Relaxed structures from a DFT study of the reaction O-H* + Hf(NMe2)4 → O-Hf(NMe2)3* + HNMe2 (first ligand exchange) on Ge(100)-(2×1), with one OH and one H on each dimer, and every OH on the same side of the row

They can include metastable forms and reference structures, such as a clean host or a free molecule. Learned potentials proposed many of the starting structures, and made any amorphous part.

A slab (C8Ge56H48HfN4O4), relaxed in r2SCAN+rVV10 with the first 32 atoms held:
121
Lattice="11.3135 0 0 0 11.3135 0 0 0 32.5" pbc="T T F"
H 3.679 0.85 6.012
H 9.329 0.845 6
H 4.81 1.982 6.005
H 10.466 1.981 6.005
H 0.845 3.673 6
H 6.507 3.678 6.011
H 1.98 4.81 6.005
H 7.639 4.811 6.005
H 3.673 6.502 6
H 9.335 6.507 6.012
H 4.809 7.637 6.005
H 10.467 7.639 6.005
H 0.85 9.335 6.012
H 6.502 9.33 6
H 1.982 10.467 6.005
H 7.637 10.466 6.005
Ge 2.828 0 6.94
Ge 8.485 0 6.94
Ge 0 2.828 6.94
Ge 5.657 2.828 6.94
Ge 2.828 5.657 6.94
Ge 8.485 5.657 6.94
Ge 0 8.485 6.94
Ge 5.657 8.485 6.94
Ge 1.414 1.414 8.354
Ge 7.071 1.414 8.354
Ge 4.243 4.243 8.354
Ge 9.899 4.243 8.354
Ge 1.414 7.071 8.354
Ge 7.071 7.071 8.354
Ge 4.243 9.899 8.354
Ge 9.899 9.899 8.354
Ge 11.289 0.02 9.759
Ge 8.496 2.807 9.76
Ge 2.811 2.853 9.759
Ge 0.022 5.648 9.763
Ge 5.633 5.675 9.763
Ge 2.845 8.455 9.758
Ge 8.468 8.506 9.761
Ge 5.687 11.294 9.757
Ge 4.264 1.428 11.081
Ge 7.061 4.238 11.1
Ge 9.906 7.086 11.105
Ge 1.401 9.882 11.083
Ge 9.887 1.409 11.245
Ge 1.427 4.258 11.246
Ge 4.233 7.06 11.255
Ge 7.074 9.895 11.251
Ge 8.497 5.644 12.444
Ge 2.863 11.284 12.395
Ge 5.65 2.834 12.497
Ge 11.308 8.5 12.503
Ge 11.309 2.844 12.663
Ge 2.827 5.658 12.744
Ge 5.656 8.471 12.694
Ge 8.479 11.311 12.719
Ge 1.503 1.332 13.875
Ge 7 1.48 14.028
Ge 9.838 4.309 13.994
Ge 7.135 6.971 13.977
Ge 4.175 9.966 13.983
Ge 4.319 4.18 14.082
Ge 1.333 7.149 14.051
Ge 9.951 9.847 14.072
Ge 3.342 2.227 15.202
Ge 0.593 10.834 15.205
Ge 5.143 0.485 15.274
Ge 8.012 3.321 15.272
Ge 6.251 5.107 15.303
Ge 10.767 6.173 15.276
Ge 8.981 7.934 15.257
Ge 2.321 9.026 15.269
H 2.419 4.906 16.505
H 3.418 6.374 16.483
H 5.477 0.07 16.71
H 8.438 2.968 16.704
H 11.071 5.803 16.733
H 2.685 8.752 16.737
O 0.445 0.332 16.821
O 2.641 2.566 16.868
O 8.513 8.392 16.929
O 6.027 5.66 16.974
H 1.916 1.941 17.063
C 2.823 5.706 17.129
H 7.867 7.765 17.278
H 5.194 5.304 17.408
H 1.975 6.305 17.496
H 0.112 11.072 17.52
H 0.564 3.887 17.807
H 6.684 1.596 17.984
H 10.886 2.458 18.109
N 3.624 5.18 18.222
H 6.33 3.296 18.347
H 4.508 7.08 18.549
C 0.214 3.211 18.593
C 6.233 2.275 18.727
H 5.09 11.156 18.849
N 4.85 1.946 18.983
Hf 3.279 3.251 19.036
C 3.987 6.291 19.108
N 1.329 2.612 19.297
H 10.885 3.798 19.27
C 4.702 0.617 19.531
H 6.853 2.197 19.636
H 3.097 6.746 19.566
H 3.647 0.385 19.713
H 4.642 5.945 19.906
H 0.283 0.914 20.011
C 0.871 1.772 20.378
H 5.239 0.503 20.486
H 1.715 1.381 20.952
N 3.548 3.739 21.006
H 1.686 4.719 21.041
H 0.222 2.322 21.078
H 5.412 2.86 21.377
C 2.545 4.528 21.692
C 4.667 3.476 21.881
H 2.942 5.503 22.015
H 5.16 4.406 22.209
H 2.172 4.018 22.593
H 4.35 2.95 22.796

A slab (C8Ge56H48HfN4O4), relaxed in r2SCAN+rVV10 with the first 32 atoms held:
121
Lattice="11.3135 0 0 0 11.3135 0 0 0 32.5" pbc="T T F"
H 3.679 0.85 6.012
H 9.329 0.845 6
H 4.81 1.982 6.005
H 10.466 1.981 6.005
H 0.845 3.673 6
H 6.507 3.678 6.011
H 1.98 4.81 6.005
H 7.639 4.811 6.005
H 3.673 6.502 6
H 9.335 6.507 6.012
H 4.809 7.637 6.005
H 10.467 7.639 6.005
H 0.85 9.335 6.012
H 6.502 9.33 6
H 1.982 10.467 6.005
H 7.637 10.466 6.005
Ge 2.828 0 6.94
Ge 8.485 0 6.94
Ge 0 2.828 6.94
Ge 5.657 2.828 6.94
Ge 2.828 5.657 6.94
Ge 8.485 5.657 6.94
Ge 0 8.485 6.94
Ge 5.657 8.485 6.94
Ge 1.414 1.414 8.354
Ge 7.071 1.414 8.354
Ge 4.243 4.243 8.354
Ge 9.899 4.243 8.354
Ge 1.414 7.071 8.354
Ge 7.071 7.071 8.354
Ge 4.243 9.899 8.354
Ge 9.899 9.899 8.354
Ge 11.293 0.022 9.763
Ge 2.807 2.848 9.759
Ge 8.506 2.801 9.762
Ge 0.026 5.636 9.758
Ge 5.637 5.674 9.759
Ge 2.837 8.468 9.765
Ge 8.465 8.508 9.756
Ge 5.679 11.3 9.759
Ge 4.249 1.424 11.093
Ge 7.066 4.229 11.091
Ge 9.908 7.078 11.081
Ge 1.405 9.907 11.109
Ge 1.41 4.233 11.248
Ge 4.231 7.06 11.239
Ge 7.083 9.912 11.241
Ge 9.906 1.413 11.26
Ge 8.515 5.631 12.424
Ge 2.847 0.002 12.461
Ge 5.65 2.834 12.484
Ge 11.288 8.499 12.48
Ge 8.492 0.007 12.722
Ge 0.006 2.826 12.724
Ge 2.824 5.636 12.704
Ge 5.657 8.486 12.657
Ge 7.15 6.995 13.906
Ge 1.513 1.345 14.022
Ge 7.002 1.489 14.021
Ge 9.829 4.32 14.028
Ge 1.329 7.124 13.981
Ge 4.205 9.962 13.987
Ge 4.283 4.154 14.053
Ge 9.942 9.831 14.075
Ge 6.199 5.172 15.197
Ge 2.36 8.948 15.215
Ge 0.611 10.725 15.215
Ge 5.174 0.478 15.28
Ge 3.397 2.239 15.332
Ge 7.939 3.373 15.264
Ge 10.786 6.201 15.269
Ge 8.965 7.913 15.252
H 0.655 3.559 16.35
H 10.947 2.116 16.457
H 5.545 0.085 16.717
H 8.242 3.056 16.734
H 11.151 5.905 16.73
H 2.679 8.612 16.684
O 5.949 5.89 16.841
O 8.4 8.229 16.928
H 9.284 0.645 16.972
O 3.164 2.654 17.041
C 11.306 2.982 17.02
O 0.399 11.103 16.978
H 7.676 7.621 17.136
H 10.442 3.626 17.237
H 2.267 2.448 17.433
H 5.488 5.285 17.433
H 8.342 10.573 17.54
H 0.984 10.535 17.585
C 8.701 0.261 17.814
H 7.822 0.915 17.929
N 0.682 2.576 18.23
H 1.718 4.411 18.421
H 3.189 0.368 18.633
H 3.505 9.939 18.564
N 9.493 0.229 19.03
C 1.051 3.759 19.002
Hf 0.15 0.739 19.116
C 2.986 10.727 19.131
H 1.711 8.364 19.241
N 1.556 10.479 19.211
H 0.169 4.356 19.279
H 0.18 9.022 19.841
C 1.26 9.191 19.81
H 1.569 3.469 19.916
H 8.302 10.058 19.945
H 3.454 10.765 20.127
C 8.696 11.065 20.143
H 7.83 0.406 20.331
H 9.994 2.559 20.75
H 1.643 9.119 20.84
N 0.291 1.239 21.078
H 9.293 11.025 21.056
C 10.668 2.242 21.554
H 1.857 0.035 21.763
H 11.185 3.138 21.927
C 1.165 0.79 22.135
H 10.042 1.856 22.372
H 1.758 1.619 22.552
H 0.598 0.352 22.971

A slab (C8Ge56H48HfN4O4), relaxed in r2SCAN+rVV10 with the first 32 atoms held:
121
Lattice="11.3135 0 0 0 11.3135 0 0 0 32.5" pbc="T T F"
H 3.679 0.85 6.012
H 9.329 0.845 6
H 4.81 1.982 6.005
H 10.466 1.981 6.005
H 0.845 3.673 6
H 6.507 3.678 6.011
H 1.98 4.81 6.005
H 7.639 4.811 6.005
H 3.673 6.502 6
H 9.335 6.507 6.012
H 4.809 7.637 6.005
H 10.467 7.639 6.005
H 0.85 9.335 6.012
H 6.502 9.33 6
H 1.982 10.467 6.005
H 7.637 10.466 6.005
Ge 2.828 0 6.94
Ge 8.485 0 6.94
Ge 0 2.828 6.94
Ge 5.657 2.828 6.94
Ge 2.828 5.657 6.94
Ge 8.485 5.657 6.94
Ge 0 8.485 6.94
Ge 5.657 8.485 6.94
Ge 1.414 1.414 8.354
Ge 7.071 1.414 8.354
Ge 4.243 4.243 8.354
Ge 9.899 4.243 8.354
Ge 1.414 7.071 8.354
Ge 7.071 7.071 8.354
Ge 4.243 9.899 8.354
Ge 9.899 9.899 8.354
Ge 11.294 0.02 9.762
Ge 2.81 2.847 9.76
Ge 8.514 2.809 9.755
Ge 0.013 5.635 9.76
Ge 5.636 5.681 9.761
Ge 2.851 8.476 9.762
Ge 8.459 8.508 9.761
Ge 5.673 11.283 9.761
Ge 4.236 1.4 11.092
Ge 7.088 4.252 11.08
Ge 9.89 7.072 11.09
Ge 1.421 9.912 11.102
Ge 9.897 1.41 11.25
Ge 1.411 4.239 11.243
Ge 4.253 7.089 11.248
Ge 7.058 9.887 11.259
Ge 5.704 2.791 12.417
Ge 0.017 8.468 12.441
Ge 2.822 0.014 12.5
Ge 8.472 5.672 12.476
Ge 11.311 2.828 12.704
Ge 2.828 5.674 12.673
Ge 8.478 11.303 12.697
Ge 5.65 8.486 12.75
Ge 4.34 4.16 13.887
Ge 7.009 1.474 14.024
Ge 9.832 4.323 13.986
Ge 1.349 7.137 14.008
Ge 9.966 9.802 13.959
Ge 1.462 1.363 14.06
Ge 7.148 7.004 14.078
Ge 4.155 9.984 14.055
Ge 3.398 2.36 15.211
Ge 6.197 5.035 15.212
Ge 5.131 0.541 15.3
Ge 8.026 3.315 15.274
Ge 10.818 6.151 15.266
Ge 9.074 7.951 15.288
Ge 2.275 9.006 15.285
Ge 0.486 10.768 15.251
H 5.292 7.589 16.342
H 6.214 9.112 16.374
H 8.468 2.97 16.693
H 11.194 5.769 16.708
H 2.577 8.625 16.741
H 5.468 0.207 16.76
O 3.16 3.222 16.797
O 5.489 5.363 16.904
O 8.828 8.524 16.944
O 11.308 11.248 16.91
H 4.699 4.805 17.019
C 5.655 8.385 16.992
H 10.645 10.632 17.25
H 7.986 8.145 17.367
H 4.773 8.928 17.368
H 2.741 2.678 17.473
H 6.723 2.147 17.668
H 5.275 3.086 18.074
N 6.462 7.874 18.085
C 6.245 2.76 18.454
H 7.115 9.857 18.506
H 8.83 2.68 18.784
N 7.07 3.864 18.885
Hf 6.409 5.862 18.966
H 9.228 7.037 18.955
C 6.662 8.995 19.016
H 3.945 7.482 19.155
H 6.046 2.064 19.288
H 2.695 6.243 19.359
H 5.701 9.337 19.432
C 8.281 3.335 19.481
H 8.95 4.137 19.789
C 3.612 6.663 19.799
H 7.305 8.703 19.843
N 4.647 5.652 19.924
C 9.132 6.84 20.027
H 9.921 6.123 20.309
H 8.056 2.718 20.367
H 3.33 4.063 20.379
N 7.814 6.348 20.359
H 9.361 7.782 20.549
H 5.024 3.809 20.846
C 4.233 4.556 20.772
H 3.342 7.092 20.774
H 3.993 4.903 21.788
C 7.693 6.081 21.775
H 6.698 5.699 22.014
H 8.432 5.336 22.111
H 7.856 6.99 22.374

A slab (C8Ge56H48HfN4O4), relaxed in r2SCAN+rVV10 with the first 32 atoms held:
121
Lattice="11.3135 0 0 0 11.3135 0 0 0 32.5" pbc="T T F"
H 3.678 0.85 6.012
H 9.329 0.845 6
H 4.81 1.982 6.005
H 10.466 1.981 6.005
H 0.845 3.673 6
H 6.507 3.678 6.011
H 1.98 4.81 6.005
H 7.639 4.81 6.005
H 3.673 6.502 6
H 9.335 6.507 6.012
H 4.809 7.638 6.005
H 10.467 7.639 6.005
H 0.85 9.335 6.012
H 6.502 9.33 6
H 1.982 10.467 6.005
H 7.637 10.466 6.005
Ge 2.828 0 6.94
Ge 8.485 0 6.94
Ge 0 2.828 6.94
Ge 5.657 2.828 6.94
Ge 2.828 5.657 6.94
Ge 8.485 5.657 6.94
Ge 0 8.485 6.94
Ge 5.657 8.485 6.94
Ge 1.414 1.414 8.354
Ge 7.071 1.414 8.354
Ge 4.243 4.243 8.354
Ge 9.899 4.243 8.354
Ge 1.414 7.071 8.354
Ge 7.071 7.071 8.354
Ge 4.243 9.899 8.354
Ge 9.899 9.899 8.354
Ge 11.288 0.02 9.759
Ge 8.496 2.807 9.76
Ge 2.811 2.854 9.758
Ge 0.022 5.649 9.763
Ge 5.632 5.676 9.763
Ge 2.844 8.455 9.759
Ge 8.467 8.507 9.761
Ge 5.688 11.294 9.757
Ge 4.265 1.429 11.08
Ge 7.06 4.238 11.098
Ge 9.906 7.087 11.104
Ge 1.401 9.883 11.084
Ge 9.887 1.409 11.244
Ge 1.427 4.259 11.245
Ge 4.233 7.061 11.255
Ge 7.075 9.896 11.252
Ge 8.498 5.644 12.44
Ge 2.863 11.285 12.394
Ge 5.651 2.835 12.497
Ge 11.307 8.502 12.505
Ge 11.31 2.843 12.661
Ge 2.827 5.658 12.744
Ge 5.656 8.472 12.692
Ge 8.479 11.311 12.72
Ge 1.504 1.333 13.874
Ge 7.001 1.483 14.029
Ge 9.838 4.31 13.99
Ge 7.134 6.969 13.972
Ge 4.176 9.968 13.983
Ge 4.319 4.18 14.082
Ge 1.334 7.149 14.05
Ge 9.951 9.848 14.076
Ge 3.342 2.228 15.203
Ge 0.594 10.836 15.208
Ge 5.144 0.486 15.275
Ge 8.014 3.325 15.271
Ge 6.249 5.109 15.304
Ge 10.767 6.171 15.273
Ge 8.978 7.93 15.254
Ge 2.322 9.028 15.269
H 2.415 4.904 16.496
H 3.408 6.376 16.456
H 5.477 0.071 16.711
H 8.448 2.971 16.699
H 11.069 5.797 16.73
H 2.689 8.753 16.736
O 0.455 0.339 16.822
O 2.641 2.573 16.867
O 8.501 8.375 16.926
O 6.019 5.668 16.97
H 1.921 1.944 17.065
C 2.818 5.711 17.111
H 7.847 7.749 17.264
H 5.179 5.322 17.402
H 1.97 6.31 17.477
H 0.14 11.076 17.528
H 0.547 3.871 17.84
H 6.693 1.649 17.939
H 10.894 2.43 18.165
N 3.627 5.196 18.203
H 6.32 3.345 18.299
H 4.491 7.107 18.524
C 0.221 3.193 18.635
C 6.245 2.324 18.686
H 5.142 11.188 18.854
N 4.873 1.975 18.97
Hf 3.294 3.268 19.03
C 3.978 6.315 19.086
N 1.357 2.612 19.321
H 10.897 3.774 19.322
C 4.755 0.65 19.534
H 3.085 6.761 19.545
H 6.882 2.261 19.583
H 3.707 0.406 19.739
H 4.64 5.978 19.884
H 0.369 0.884 20.052
C 0.934 1.762 20.409
H 5.311 0.554 20.48
H 1.795 1.4 20.976
N 3.582 3.773 20.994
H 0.276 2.296 21.113
H 1.698 4.711 21.06
H 5.476 2.946 21.332
C 2.574 4.543 21.695
C 4.727 3.547 21.845
H 2.956 5.528 22.006
H 5.202 4.493 22.153
H 2.231 4.03 22.606
H 4.444 3.024 22.772

A slab (C6Ge56H41HfN3O4), relaxed in r2SCAN+rVV10 with the first 32 atoms held:
111
Lattice="11.3135 0 0 0 11.3135 0 0 0 32.5" pbc="T T F"
H 3.679 0.85 6.012
H 9.329 0.845 6
H 4.81 1.982 6.005
H 10.466 1.981 6.005
H 0.845 3.673 6
H 6.507 3.678 6.011
H 1.98 4.81 6.005
H 7.639 4.811 6.005
H 3.673 6.502 6
H 9.335 6.507 6.012
H 4.809 7.637 6.005
H 10.467 7.639 6.005
H 0.85 9.335 6.012
H 6.502 9.33 6
H 1.982 10.467 6.005
H 7.637 10.466 6.005
Ge 2.828 0 6.94
Ge 8.485 0 6.94
Ge 0 2.828 6.94
Ge 5.657 2.828 6.94
Ge 2.828 5.657 6.94
Ge 8.485 5.657 6.94
Ge 0 8.485 6.94
Ge 5.657 8.485 6.94
Ge 1.414 1.414 8.354
Ge 7.071 1.414 8.354
Ge 4.243 4.243 8.354
Ge 9.899 4.243 8.354
Ge 1.414 7.071 8.354
Ge 7.071 7.071 8.354
Ge 4.243 9.899 8.354
Ge 9.899 9.899 8.354
Ge 11.292 0.018 9.763
Ge 8.503 2.794 9.755
Ge 2.809 2.851 9.763
Ge 0.03 5.642 9.759
Ge 5.633 5.677 9.759
Ge 2.835 8.464 9.762
Ge 8.465 8.511 9.762
Ge 5.68 11.304 9.762
Ge 4.25 1.426 11.101
Ge 7.058 4.221 11.076
Ge 9.919 7.089 11.085
Ge 1.399 9.891 11.107
Ge 4.228 7.067 11.243
Ge 9.892 1.403 11.252
Ge 1.418 4.245 11.255
Ge 7.078 9.917 11.251
Ge 8.525 5.612 12.387
Ge 2.854 11.29 12.443
Ge 5.645 2.848 12.498
Ge 11.288 8.506 12.513
Ge 8.484 0.007 12.743
Ge 11.311 2.821 12.69
Ge 2.824 5.662 12.727
Ge 5.646 8.494 12.667
Ge 7.171 6.982 13.849
Ge 1.504 1.333 13.951
Ge 6.994 1.51 14.037
Ge 9.838 4.314 13.995
Ge 1.332 7.146 14.03
Ge 4.188 9.969 14.019
Ge 4.293 4.184 14.083
Ge 9.935 9.832 14.113
Ge 6.256 5.17 15.198
Ge 5.147 0.514 15.294
Ge 3.336 2.262 15.281
Ge 7.998 3.363 15.295
Ge 10.793 6.158 15.278
Ge 8.954 7.866 15.25
Ge 2.328 8.997 15.281
Ge 0.578 10.809 15.259
H 5.508 0.134 16.738
H 8.401 2.996 16.725
H 11.14 5.769 16.724
H 2.705 8.638 16.732
O 8.238 8.026 16.843
O 0.358 0.222 16.9
O 2.8 2.685 16.938
O 5.954 5.918 16.868
H 5.164 6.476 16.868
H 2.097 2.083 17.218
H 11.277 10.926 17.533
Hf 7.397 7.086 18.375
H 9.908 9.042 18.375
H 7.442 3.123 18.589
H 4.513 9.603 18.649
H 6.068 4.231 18.663
H 9.718 4.004 18.784
H 3.481 7.323 18.786
N 7.949 5.163 18.869
H 6.255 9.759 18.944
N 5.547 7.779 18.969
C 7.061 4.036 19.073
H 9.948 5.704 19.241
H 4.526 5.949 19.189
C 5.361 9.194 19.222
C 9.282 4.845 19.346
C 4.377 7.019 19.353
C 9.757 8.921 19.451
N 8.603 8.091 19.691
H 10.675 8.484 19.88
H 9.645 9.921 19.901
H 6.95 3.8 20.142
H 5.159 9.395 20.286
H 9.275 4.553 20.407
H 4.133 7.158 20.418
C 8.364 7.918 21.109
H 7.489 7.284 21.281
H 9.22 7.444 21.614
H 8.18 8.879 21.613

A slab (C6Ge56H41HfN3O4), relaxed in r2SCAN+rVV10 with the first 32 atoms held:
111
Lattice="11.3135 0 0 0 11.3135 0 0 0 32.5" pbc="T T F"
H 3.679 0.85 6.012
H 9.329 0.845 6
H 4.81 1.982 6.005
H 10.466 1.981 6.005
H 0.845 3.673 6
H 6.507 3.678 6.011
H 1.98 4.81 6.005
H 7.639 4.811 6.005
H 3.673 6.502 6
H 9.335 6.507 6.012
H 4.809 7.637 6.005
H 10.467 7.639 6.005
H 0.85 9.335 6.012
H 6.502 9.33 6
H 1.982 10.467 6.005
H 7.637 10.466 6.005
Ge 2.828 0 6.94
Ge 8.485 0 6.94
Ge 0 2.828 6.94
Ge 5.657 2.828 6.94
Ge 2.828 5.657 6.94
Ge 8.485 5.657 6.94
Ge 0 8.485 6.94
Ge 5.657 8.485 6.94
Ge 1.414 1.414 8.354
Ge 7.071 1.414 8.354
Ge 4.243 4.243 8.354
Ge 9.899 4.243 8.354
Ge 1.414 7.071 8.354
Ge 7.071 7.071 8.354
Ge 4.243 9.899 8.354
Ge 9.899 9.899 8.354
Ge 11.292 0.018 9.763
Ge 8.503 2.794 9.755
Ge 2.809 2.851 9.763
Ge 0.03 5.642 9.759
Ge 5.633 5.677 9.759
Ge 2.835 8.464 9.761
Ge 8.465 8.511 9.762
Ge 5.681 11.304 9.761
Ge 4.251 1.426 11.1
Ge 7.059 4.221 11.075
Ge 9.92 7.089 11.085
Ge 1.399 9.891 11.106
Ge 4.228 7.068 11.242
Ge 9.892 1.403 11.252
Ge 1.418 4.245 11.254
Ge 7.078 9.917 11.251
Ge 8.525 5.612 12.386
Ge 2.855 11.289 12.441
Ge 5.646 2.847 12.496
Ge 11.289 8.506 12.514
Ge 8.484 0.007 12.744
Ge 11.311 2.821 12.688
Ge 2.824 5.663 12.725
Ge 5.646 8.494 12.667
Ge 7.171 6.982 13.847
Ge 1.504 1.332 13.946
Ge 6.993 1.509 14.038
Ge 9.838 4.312 13.995
Ge 1.332 7.145 14.03
Ge 4.189 9.97 14.019
Ge 4.295 4.185 14.077
Ge 9.936 9.833 14.115
Ge 6.258 5.168 15.194
Ge 8.954 7.865 15.249
Ge 5.143 0.517 15.295
Ge 3.334 2.267 15.275
Ge 7.998 3.363 15.293
Ge 10.793 6.157 15.278
Ge 2.329 8.996 15.28
Ge 0.582 10.809 15.258
H 5.505 0.137 16.739
H 8.394 3.003 16.727
H 11.141 5.766 16.723
H 2.706 8.638 16.732
O 8.231 8.027 16.838
O 0.37 0.227 16.898
O 2.793 2.705 16.927
O 5.961 5.902 16.87
H 5.165 6.452 16.881
H 2.097 2.098 17.213
H 11.297 10.931 17.537
Hf 7.39 7.094 18.374
H 9.836 9.135 18.368
H 7.483 3.136 18.625
H 6.097 4.229 18.688
H 4.46 9.57 18.659
H 9.752 4.049 18.813
H 3.462 7.29 18.8
N 7.966 5.183 18.887
H 6.202 9.753 18.933
N 5.526 7.762 18.957
C 7.091 4.049 19.1
H 4.526 5.919 19.166
C 5.321 9.173 19.22
H 9.956 5.755 19.26
C 4.37 6.985 19.349
C 9.302 4.887 19.369
C 9.688 9.013 19.445
N 8.57 8.135 19.685
H 10.622 8.621 19.881
H 9.529 10.011 19.887
H 6.983 3.821 20.172
H 5.13 9.366 20.287
H 9.296 4.601 20.432
H 4.141 7.105 20.419
C 8.334 7.958 21.104
H 7.479 7.295 21.275
H 9.203 7.513 21.612
H 8.116 8.913 21.605

A slab (C6Ge56H41HfN3O4), relaxed in r2SCAN+rVV10 with the first 32 atoms held:
111
Lattice="11.3135 0 0 0 11.3135 0 0 0 32.5" pbc="T T F"
H 3.679 0.85 6.012
H 9.329 0.845 6
H 4.81 1.982 6.005
H 10.466 1.981 6.005
H 0.845 3.673 6
H 6.507 3.678 6.011
H 1.98 4.81 6.005
H 7.639 4.811 6.005
H 3.673 6.502 6
H 9.335 6.507 6.012
H 4.809 7.637 6.005
H 10.467 7.639 6.005
H 0.85 9.335 6.012
H 6.502 9.33 6
H 1.982 10.467 6.005
H 7.637 10.466 6.005
Ge 2.828 0 6.94
Ge 8.485 0 6.94
Ge 0 2.828 6.94
Ge 5.657 2.828 6.94
Ge 2.828 5.657 6.94
Ge 8.485 5.657 6.94
Ge 0 8.485 6.94
Ge 5.657 8.485 6.94
Ge 1.414 1.414 8.354
Ge 7.071 1.414 8.354
Ge 4.243 4.243 8.354
Ge 9.899 4.243 8.354
Ge 1.414 7.071 8.354
Ge 7.071 7.071 8.354
Ge 4.243 9.899 8.354
Ge 9.899 9.899 8.354
Ge 11.293 0.018 9.762
Ge 2.81 2.849 9.763
Ge 8.504 2.794 9.754
Ge 0.031 5.641 9.759
Ge 5.634 5.677 9.758
Ge 2.836 8.465 9.762
Ge 8.463 8.51 9.76
Ge 5.678 11.304 9.763
Ge 4.249 1.428 11.106
Ge 7.061 4.221 11.075
Ge 9.916 7.085 11.083
Ge 1.402 9.895 11.106
Ge 4.231 7.067 11.242
Ge 7.074 9.911 11.249
Ge 9.894 1.403 11.251
Ge 1.423 4.245 11.253
Ge 8.524 5.61 12.391
Ge 5.651 2.85 12.499
Ge 11.288 8.506 12.501
Ge 2.853 11.292 12.451
Ge 8.483 0.001 12.732
Ge 0.003 2.821 12.687
Ge 2.83 5.662 12.725
Ge 5.646 8.489 12.674
Ge 7.177 6.983 13.86
Ge 1.504 1.34 13.962
Ge 6.996 1.498 14.029
Ge 9.842 4.306 13.994
Ge 1.333 7.147 14.014
Ge 4.185 9.963 14.026
Ge 4.31 4.197 14.085
Ge 9.94 9.838 14.098
Ge 6.278 5.174 15.213
Ge 8.968 7.874 15.239
Ge 5.149 0.51 15.293
Ge 3.352 2.273 15.272
Ge 8 3.346 15.281
Ge 10.799 6.158 15.263
Ge 2.312 8.996 15.272
Ge 0.577 10.806 15.254
H 5.513 0.138 16.739
H 8.38 2.981 16.72
H 11.158 5.78 16.708
H 2.637 8.644 16.731
O 8.248 8.036 16.834
O 0.351 0.173 16.912
O 2.858 2.744 16.933
O 6.067 5.96 16.868
H 2.188 2.132 17.266
H 5.395 5.535 17.416
H 4.927 8.224 17.503
H 0.022 10.83 17.538
Hf 7.639 7.064 18.446
H 9.458 9.542 18.368
H 9.718 3.811 18.45
H 7.194 3.253 18.636
C 4.739 8.197 18.579
H 3.781 7.672 18.734
H 10.209 5.446 18.933
H 4.589 9.235 18.918
N 8.135 5.134 18.961
C 9.488 4.648 19.128
C 7.169 4.118 19.319
H 6.153 4.521 19.315
N 5.827 7.548 19.272
H 10.822 9.042 19.404
C 9.728 9.186 19.365
N 9.025 7.955 19.665
H 9.489 9.983 20.086
H 9.661 4.285 20.153
H 7.358 3.727 20.331
C 5.632 7.555 20.707
H 4.706 7.031 20.989
C 9.369 7.487 20.992
H 10.455 7.336 21.096
H 5.567 8.576 21.113
H 8.881 6.534 21.204
H 6.46 7.051 21.214
H 9.068 8.204 21.771

A slab (C6Ge56H41HfN3O4), relaxed in r2SCAN+rVV10 with the first 32 atoms held:
111
Lattice="11.3135 0 0 0 11.3135 0 0 0 32.5" pbc="T T F"
H 3.678 0.85 6.012
H 9.329 0.845 6
H 4.81 1.982 6.005
H 10.466 1.981 6.005
H 0.845 3.673 6
H 6.507 3.678 6.011
H 1.98 4.81 6.005
H 7.639 4.81 6.005
H 3.673 6.502 6
H 9.335 6.507 6.012
H 4.809 7.638 6.005
H 10.467 7.639 6.005
H 0.85 9.335 6.012
H 6.502 9.33 6
H 1.982 10.467 6.005
H 7.637 10.466 6.005
Ge 2.828 0 6.94
Ge 8.485 0 6.94
Ge 0 2.828 6.94
Ge 5.657 2.828 6.94
Ge 2.828 5.657 6.94
Ge 8.485 5.657 6.94
Ge 0 8.485 6.94
Ge 5.657 8.485 6.94
Ge 1.414 1.414 8.354
Ge 7.071 1.414 8.354
Ge 4.243 4.243 8.354
Ge 9.899 4.243 8.354
Ge 1.414 7.071 8.354
Ge 7.071 7.071 8.354
Ge 4.243 9.899 8.354
Ge 9.899 9.899 8.354
Ge 11.294 0.023 9.761
Ge 2.804 2.85 9.758
Ge 8.509 2.806 9.76
Ge 0.018 5.639 9.761
Ge 5.638 5.679 9.76
Ge 2.844 8.469 9.764
Ge 8.465 8.503 9.761
Ge 5.679 11.291 9.757
Ge 4.242 1.413 11.082
Ge 7.077 4.244 11.087
Ge 9.9 7.073 11.098
Ge 1.413 9.909 11.102
Ge 1.408 4.241 11.248
Ge 4.239 7.069 11.246
Ge 7.072 9.896 11.247
Ge 9.904 1.414 11.254
Ge 5.66 2.825 12.441
Ge 2.842 0.005 12.467
Ge 8.502 5.639 12.466
Ge 11.308 8.494 12.468
Ge 0.005 2.829 12.717
Ge 2.823 5.653 12.699
Ge 5.654 8.482 12.699
Ge 8.487 11.31 12.701
Ge 1.505 1.355 14.019
Ge 6.995 1.484 13.984
Ge 4.308 4.156 13.988
Ge 9.834 4.306 14.041
Ge 7.14 6.988 13.988
Ge 1.339 7.143 13.999
Ge 9.961 9.833 14.03
Ge 4.178 9.967 14.013
Ge 6.186 5.113 15.232
Ge 0.556 10.778 15.245
Ge 5.165 0.503 15.266
Ge 3.397 2.298 15.29
Ge 7.953 3.325 15.267
Ge 10.803 6.186 15.275
Ge 9.006 7.941 15.253
Ge 2.319 8.989 15.263
H 5.591 0.123 16.693
H 8.268 2.919 16.716
H 11.202 5.882 16.726
H 2.672 8.62 16.715
O 3.084 2.937 16.929
O 5.778 5.667 16.898
O 8.538 8.418 16.926
O 0.187 11.253 16.91
H 5.102 5.096 17.283
H 7.84 7.839 17.255
H 0.364 3.228 17.398
H 2.733 2.266 17.571
H 10.06 3.905 17.642
C 10.946 3.518 18.164
H 2.987 10.753 18.192
H 4.252 0.611 18.579
Hf 0.314 0.688 18.692
H 0.076 4.357 18.722
H 10.111 9.24 18.797
C 3.296 0.193 18.925
N 10.618 2.407 19.034
N 2.283 1.234 19.057
H 8.685 3.087 19.549
H 3.64 2.726 19.701
C 10.364 9.379 19.849
H 3.488 10.991 19.877
C 2.701 2.247 20.015
C 9.624 2.763 20.021
H 1.939 3.023 20.101
N 11.038 10.645 20.059
H 10.99 8.532 20.167
H 9.429 9.327 20.424
H 9.401 1.909 20.663
H 9.969 3.591 20.657
H 2.872 1.819 21.014
C 0.057 10.878 21.45
H 0.564 0.53 21.574
H 0.725 10.101 21.848
H 10.471 10.898 22.082
